Relaxed structures from a DFT study of the reaction Ru(EtCp)2* → Ru(cyclo[C(CHCH3)CHCHCHCH])(EtCp)* + H* on Ru(0001) precovered with 10.1 H per nm²

They can include metastable forms and reference structures, such as a clean host or a free molecule. Learned potentials proposed many of the starting structures, and made any amorphous part.

A slab (H16Ru100), relaxed in rev-vdW-DF2 with the first 50 atoms held:
116
Lattice="13.5531 0 0 -6.7765 11.7373 0 0 0 27.5" pbc="T T F"
Ru 0 1.565 6
Ru 2.711 1.565 6
Ru 5.421 1.565 6
Ru 8.132 1.565 6
Ru 10.842 1.565 6
Ru -1.355 3.912 6
Ru 1.355 3.912 6
Ru 4.066 3.912 6
Ru 6.777 3.912 6
Ru 9.487 3.912 6
Ru -2.711 6.26 6
Ru 0 6.26 6
Ru 2.711 6.26 6
Ru 5.421 6.26 6
Ru 8.132 6.26 6
Ru -4.066 8.607 6
Ru -1.355 8.607 6
Ru 1.355 8.607 6
Ru 4.066 8.607 6
Ru 6.776 8.607 6
Ru -5.421 10.955 6
Ru -2.711 10.955 6
Ru 0 10.955 6
Ru 2.711 10.955 6
Ru 5.421 10.955 6
Ru 1.355 0.782 8.138
Ru 4.066 0.782 8.138
Ru 6.777 0.782 8.138
Ru 9.487 0.782 8.138
Ru 12.198 0.782 8.138
Ru 0 3.13 8.138
Ru 2.711 3.13 8.138
Ru 5.421 3.13 8.138
Ru 8.132 3.13 8.138
Ru 10.843 3.13 8.138
Ru -1.355 5.477 8.138
Ru 1.355 5.477 8.138
Ru 4.066 5.477 8.138
Ru 6.777 5.477 8.138
Ru 9.487 5.477 8.138
Ru -2.711 7.825 8.138
Ru 0 7.825 8.138
Ru 2.711 7.825 8.138
Ru 5.421 7.825 8.138
Ru 8.132 7.825 8.138
Ru -4.066 10.172 8.138
Ru -1.355 10.172 8.138
Ru 1.355 10.172 8.138
Ru 4.066 10.172 8.138
Ru 6.777 10.172 8.138
Ru 0.002 1.565 10.266
Ru 2.716 1.561 10.26
Ru 5.429 1.566 10.262
Ru 8.125 1.567 10.261
Ru 10.84 1.563 10.262
Ru -1.355 3.912 10.269
Ru 1.36 3.911 10.268
Ru 4.072 3.909 10.257
Ru 6.777 3.911 10.27
Ru 9.485 3.912 10.257
Ru -2.711 6.26 10.268
Ru 0.001 6.258 10.271
Ru 2.715 6.257 10.268
Ru 5.425 6.258 10.256
Ru 8.131 6.26 10.258
Ru -4.067 8.608 10.269
Ru -1.357 8.607 10.265
Ru 1.358 8.607 10.266
Ru 4.069 8.606 10.267
Ru 6.777 8.609 10.253
Ru -5.418 10.955 10.262
Ru -2.707 10.955 10.273
Ru 0 10.959 10.25
Ru 2.708 10.956 10.274
Ru 5.42 10.954 10.262
Ru 4.102 0.802 12.346
Ru 6.777 0.778 12.322
Ru 9.455 0.804 12.344
Ru 5.433 3.121 12.326
Ru 8.124 3.123 12.325
Ru 6.779 5.469 12.327
Ru -1.319 10.185 12.343
Ru 1.321 10.184 12.342
Ru 1.374 0.794 12.39
Ru 12.18 0.794 12.39
Ru 0.001 3.134 12.392
Ru 2.748 3.125 12.363
Ru 10.808 3.126 12.362
Ru -1.354 5.474 12.392
Ru 1.359 5.474 12.392
Ru 4.102 5.457 12.362
Ru 9.454 5.459 12.361
Ru -2.689 7.834 12.391
Ru 0.001 7.846 12.363
Ru 2.693 7.834 12.393
Ru 5.444 7.795 12.364
Ru 8.111 7.794 12.363
Ru 6.776 10.149 12.385
Ru -4.042 10.184 12.396
Ru 4.044 10.186 12.397
H 2.732 0.014 13.425
H 10.816 0.015 13.426
H 1.377 2.338 13.423
H 12.175 2.339 13.422
H -0.001 4.69 13.441
H 2.765 4.673 13.421
H 10.787 4.673 13.42
H 4.108 7.019 13.412
H 9.441 7.018 13.412
H -1.36 7.06 13.434
H 1.359 7.062 13.434
H -2.692 9.41 13.427
H 2.689 9.41 13.426
H 5.43 9.377 13.412
H 8.12 9.377 13.41
H 6.776 11.732 13.4
